Relaxed structures: C2/c Nb2O5(001) on I-42d CuInSe2(110)

3 cells of Nb2O5(001) on 2 of CuInSe2(110), with [110] along [1-11]; the film is strained by +4.8% and −2.7% in the plane and −0.9% along its normal. The learned potential PET-MAD placed the film on the substrate, for up to three pairs of terminations. DFT then relaxed up to 6 Å on each side of the interface, with the rest of the substrate held and the rest of the film rigid, and the same atoms of each slab alone.

The interface (22 Cu, 22 In, 42 Nb, 105 O and 44 Se atoms), relaxed in r2SCAN+rVV10:
235
Lattice="7.1032 0 0 2.323 13.3781 0 0 0 56" pbc="T T F"
Se 2.553 0.927 7.276
Se 7.266 7.616 7.276
Se 4.715 4.078 7.442
Se 2.325 10.767 7.442
In 5.195 6.515 8.147
In 2.805 13.204 8.147
Cu 2.667 3.074 8.164
Cu 7.38 9.763 8.164
Cu 3.309 0.126 9.385
Cu 8.022 6.815 9.385
Se 1.193 4.343 9.488
Se 5.906 11.032 9.488
In 5.916 3.265 9.589
In 3.526 9.954 9.589
Se 5.732 0.689 9.72
Se 3.342 7.378 9.72
Se 2.285 0.762 11.488
Se 6.998 7.451 11.488
In 2.359 3.377 11.612
Cu 4.705 6.684 11.595
In 7.072 10.066 11.612
Cu 9.418 13.373 11.595
Se 4.801 4.273 11.746
Se 2.411 10.962 11.746
Se 5.988 0.937 13.536
Se 3.598 7.626 13.536
In 3.552 0 13.66
Cu 5.908 3.345 13.66
In 1.161 6.689 13.66
Cu 3.518 10.034 13.66
Se 1.099 4.08 13.784
Se 5.812 10.769 13.784
Se 4.65 4.08 15.582
Se 2.26 10.769 15.582
In 0 0 15.706
Cu 2.357 3.345 15.706
In 4.713 6.689 15.706
Cu 7.07 10.034 15.706
Se 2.436 0.937 15.829
Se 7.149 7.626 15.829
Se 1.241 4.282 17.628
Se 5.954 10.971 17.628
Cu 3.552 0 17.751
In 5.908 3.345 17.751
Cu 1.161 6.689 17.751
In 3.518 10.034 17.751
Se 5.845 0.735 17.875
Se 3.455 7.424 17.875
Se 2.294 0.735 19.673
Se 7.007 7.424 19.673
Cu 0 0 19.797
In 2.357 3.345 19.797
Cu 4.713 6.689 19.797
In 7.07 10.034 19.797
Se 4.793 4.282 19.921
Se 2.403 10.971 19.921
Se 5.988 0.937 21.719
Se 3.598 7.626 21.719
In 3.552 0 21.843
Cu 5.908 3.345 21.843
In 1.161 6.689 21.843
Cu 3.518 10.034 21.843
Se 1.099 4.08 21.966
Se 5.812 10.769 21.966
Se 2.263 10.805 23.684
Se 4.633 4.03 23.765
Cu 7.105 9.99 23.845
In 7.09 0.028 23.896
In 4.65 6.613 23.882
Se 2.409 0.997 23.964
Cu 2.278 3.439 24.002
Se 7.073 7.595 24.045
In 3.697 9.983 25.689
Se 6.081 11.019 25.766
Cu 3.387 0.051 25.944
Se 3.186 7.441 25.891
Se 5.705 0.764 25.974
In 5.889 3.386 25.994
Se 1.222 4.311 25.994
Cu 7.884 6.655 26.152
Cu 4.805 6.527 27.255
Cu 2.597 13.15 27.268
Se 2.186 0.899 27.718
In 7.379 9.944 27.769
Se 2.69 10.886 27.839
Se 4.83 4.354 28.092
Se 6.71 7.457 28.211
In 2.345 3.48 28.338
O 7.351 11.037 29.664
O 0.687 3.077 29.783
O 2.307 5.345 29.851
O 3.461 2.405 29.983
O 5.412 12.955 30.562
O 7.666 8.584 30.751
O 4.756 6.114 30.95
O 2.887 10.598 30.912
O 5.848 1.149 30.995
Nb 6.456 7.133 31.083
Nb 3.937 1.272 31.213
Nb 8.08 10.397 31.166
Nb 7.39 2.261 31.291
Nb 2.939 5.898 31.403
Nb 4.519 11.529 31.359
O 7.655 5.976 31.817
O 1.886 1.448 31.945
O 5.92 10.419 31.876
O 2.708 7.628 32.21
O 4.306 2.879 32.441
O 8.095 11.966 32.355
O 7.212 3.537 32.601
O 5.835 7.951 32.6
O 4.023 12.284 32.891
O 2.574 4.877 33.045
O 3.934 0.403 33.278
O 8.016 9.435 33.285
O 7.051 0.695 33.816
Nb 7.416 5.113 33.784
O 3.944 9.54 33.837
Nb 5.899 9.545 33.836
Nb 1.915 0.675 33.925
O 5.502 5.128 33.877
Nb 2.396 8.409 33.917
Nb 7.87 12.857 33.946
Nb 4.05 3.846 33.952
O 8.027 6.844 34.442
O 2.508 2.418 34.517
O 6.387 11.309 34.511
O 5.193 2.662 35.018
O 3.534 7.119 35.021
O 9.03 11.613 35.037
O 0.765 4.216 35.295
O 6.253 8.651 35.37
O 4.615 13.177 35.457
O 4.983 0.027 35.883
O 3.39 4.487 35.883
O 1.797 8.946 35.883
O 0.355 1.813 36.542
Nb 1.882 2.983 36.484
O 5.865 6.273 36.542
Nb 7.391 7.443 36.484
O 4.272 10.732 36.542
Nb 5.798 11.902 36.484
Nb 5.519 1.77 36.575
Nb 3.926 6.229 36.575
Nb 2.333 10.688 36.575
O 3.446 1.991 37.165
O 1.853 6.45 37.165
O 7.363 10.909 37.165
O 5.653 3.465 37.681
O 4.06 7.924 37.681
O 2.466 12.384 37.681
O 1.668 3.911 38.029
O 7.177 8.371 38.029
O 5.584 12.83 38.029
O 5.468 0.929 38.549
O 3.874 5.388 38.549
O 2.281 9.848 38.549
Nb 3.395 1.145 39.139
Nb 1.802 5.604 39.139
Nb 7.312 10.063 39.139
O 1.459 1.098 39.176
Nb 5.437 4.389 39.227
O 6.969 5.557 39.176
Nb 3.843 8.848 39.227
O 5.376 10.017 39.176
Nb 9.353 13.308 39.227
O 3.934 2.891 39.828
O 2.34 7.351 39.828
O 7.85 11.81 39.828
O 6.593 3.156 40.327
O 4.999 7.615 40.327
O 3.406 12.075 40.327
O 3.747 0.264 40.693
O 2.153 4.724 40.693
O 7.663 9.183 40.693
O 6.406 0.53 41.189
O 4.812 4.99 41.189
O 3.219 9.449 41.189
O 1.778 2.316 41.848
Nb 3.304 3.486 41.79
O 7.288 6.776 41.848
Nb 1.711 7.946 41.79
O 5.694 11.235 41.848
Nb 7.22 12.405 41.79
Nb 6.942 2.273 41.88
Nb 5.349 6.732 41.88
Nb 3.755 11.191 41.88
O 4.869 2.494 42.471
O 3.276 6.953 42.471
O 8.785 11.412 42.471
O 7.076 3.968 42.987
O 5.482 8.427 42.987
O 3.889 12.886 42.987
O 3.077 4.437 43.322
O 8.586 8.896 43.322
O 6.993 13.356 43.322
O 6.88 1.44 43.86
O 5.287 5.899 43.86
O 3.693 10.358 43.86
Nb 1.277 0.424 44.504
Nb 4.768 1.658 44.487
Nb 6.786 4.883 44.504
Nb 3.175 6.117 44.487
Nb 5.193 9.343 44.504
Nb 8.685 10.577 44.487
O 2.846 1.617 44.554
O 1.253 6.077 44.554
O 6.762 10.536 44.554
O 5.356 3.379 45.134
O 3.762 7.838 45.134
O 2.169 12.298 45.134
O 0.971 3.684 45.559
O 6.48 8.144 45.559
O 4.887 12.603 45.559
O 5.173 0.77 46.052
O 3.58 5.229 46.052
O 1.986 9.689 46.052
O 0.724 1.042 46.496
O 6.233 5.502 46.496
O 4.64 9.961 46.496
Nb 1.046 2.776 47.083
Nb 6.556 7.235 47.083
Nb 4.963 11.694 47.083
Nb 4.624 4.063 47.332
Nb 3.031 8.523 47.332
Nb 8.541 12.982 47.332
O 2.933 3.027 47.586
O 1.34 7.486 47.586
O 6.85 11.946 47.586
O 6.509 3.266 47.821
O 4.916 7.726 47.821
O 3.322 12.185 47.821
O 6.137 0.571 48.724
O 4.543 5.03 48.724
O 2.95 9.49 48.724

The strained slab of C2/c Nb2O5(001) alone (42 Nb and 105 O atoms), relaxed in r2SCAN+rVV10:
147
Lattice="7.1032 0 0 2.323 13.3781 0 0 0 33.6" pbc="T T F"
O 3.57 2.251 7.28
O 7.473 11.208 7.305
O 2.087 5.843 7.543
O 7.448 3.101 7.643
O 7.326 8.52 8.131
O 5.243 12.875 8.067
O 4.773 6.215 8.375
O 2.886 10.517 8.401
Nb 3.806 1.26 8.631
Nb 8.031 10.336 8.643
O 5.727 1.021 8.725
Nb 6.367 7.13 8.929
Nb 4.465 11.457 8.95
Nb 2.949 5.999 8.999
Nb 7.238 2.186 9.056
O 1.892 1.442 9.526
O 5.894 10.366 9.492
O 7.581 5.957 9.62
O 2.675 7.689 9.821
O 4.24 2.876 9.96
O 8.12 11.823 10.002
O 7.221 3.468 10.448
O 5.707 7.872 10.425
O 3.982 12.253 10.481
O 2.594 4.903 10.659
O 3.911 0.33 10.91
O 7.915 9.333 10.924
O 7.051 0.669 11.39
Nb 1.919 0.63 11.495
Nb 3.954 3.784 11.499
O 5.415 5.103 11.494
Nb 7.313 5.065 11.47
O 3.876 9.554 11.487
Nb 5.822 9.581 11.509
Nb 7.845 12.833 11.489
Nb 2.313 8.387 11.561
O 2.476 2.404 12.12
O 8.004 6.859 12.132
O 6.363 11.32 12.144
O 5.163 2.644 12.633
O 3.517 7.129 12.651
O 9.005 11.607 12.673
O 0.754 4.248 13.016
O 6.206 8.708 13.044
O 4.591 13.172 13.065
O 4.965 0.032 13.501
O 3.372 4.492 13.501
O 1.778 8.951 13.501
Nb 1.864 2.988 14.102
Nb 7.373 7.448 14.102
Nb 5.78 11.907 14.102
O 0.337 1.818 14.16
Nb 5.502 1.775 14.193
Nb 3.908 6.234 14.193
O 5.847 6.278 14.16
Nb 2.315 10.693 14.193
O 4.254 10.737 14.16
O 3.429 1.996 14.783
O 1.835 6.455 14.783
O 7.345 10.914 14.783
O 5.635 3.47 15.299
O 4.042 7.929 15.299
O 2.449 12.389 15.299
O 1.65 3.916 15.647
O 7.16 8.376 15.647
O 5.566 12.835 15.647
O 5.45 0.934 16.167
O 3.856 5.393 16.167
O 2.263 9.853 16.167
O 1.441 1.103 16.794
Nb 3.377 1.149 16.757
Nb 5.419 4.394 16.845
Nb 1.784 5.609 16.757
O 6.951 5.562 16.794
Nb 3.825 8.853 16.845
O 5.358 10.021 16.794
Nb 7.294 10.068 16.757
Nb 9.335 13.313 16.845
O 3.916 2.896 17.446
O 2.322 7.356 17.446
O 7.832 11.815 17.446
O 6.575 3.161 17.945
O 4.981 7.62 17.945
O 3.388 12.08 17.945
O 3.729 0.269 18.311
O 2.135 4.729 18.311
O 7.645 9.188 18.311
O 6.388 0.535 18.807
O 4.794 4.995 18.807
O 3.201 9.454 18.807
Nb 3.286 3.491 19.408
Nb 1.693 7.951 19.408
Nb 7.202 12.41 19.408
O 1.76 2.321 19.466
Nb 6.924 2.277 19.498
Nb 5.331 6.737 19.498
O 7.27 6.781 19.466
Nb 3.737 11.196 19.498
O 5.676 11.24 19.466
O 4.851 2.498 20.089
O 3.258 6.958 20.089
O 8.767 11.417 20.089
O 7.058 3.973 20.605
O 5.464 8.432 20.605
O 3.871 12.891 20.605
O 3.059 4.442 20.94
O 8.568 8.901 20.94
O 6.975 13.361 20.94
O 6.862 1.445 21.478
O 5.268 5.904 21.478
O 3.675 10.363 21.478
Nb 1.259 0.429 22.122
Nb 4.75 1.663 22.105
Nb 6.768 4.888 22.122
Nb 3.157 6.122 22.105
Nb 5.175 9.348 22.122
Nb 8.667 10.582 22.105
O 2.828 1.622 22.172
O 1.235 6.082 22.172
O 6.744 10.541 22.172
O 5.338 3.384 22.752
O 3.744 7.843 22.752
O 2.151 12.303 22.752
O 0.953 3.689 23.177
O 6.462 8.149 23.177
O 4.869 12.608 23.177
O 5.155 0.775 23.67
O 3.562 5.234 23.67
O 1.968 9.694 23.67
O 0.706 1.047 24.114
O 6.215 5.507 24.114
O 4.622 9.966 24.114
Nb 1.028 2.78 24.701
Nb 6.538 7.24 24.701
Nb 4.945 11.699 24.701
Nb 4.606 4.068 24.95
Nb 3.013 8.527 24.95
Nb 8.523 12.987 24.95
O 2.915 3.032 25.204
O 1.322 7.491 25.204
O 6.832 11.95 25.204
O 6.491 3.271 25.439
O 4.898 7.73 25.439
O 3.304 12.19 25.439
O 6.119 0.576 26.342
O 4.525 5.035 26.342
O 2.932 9.495 26.342
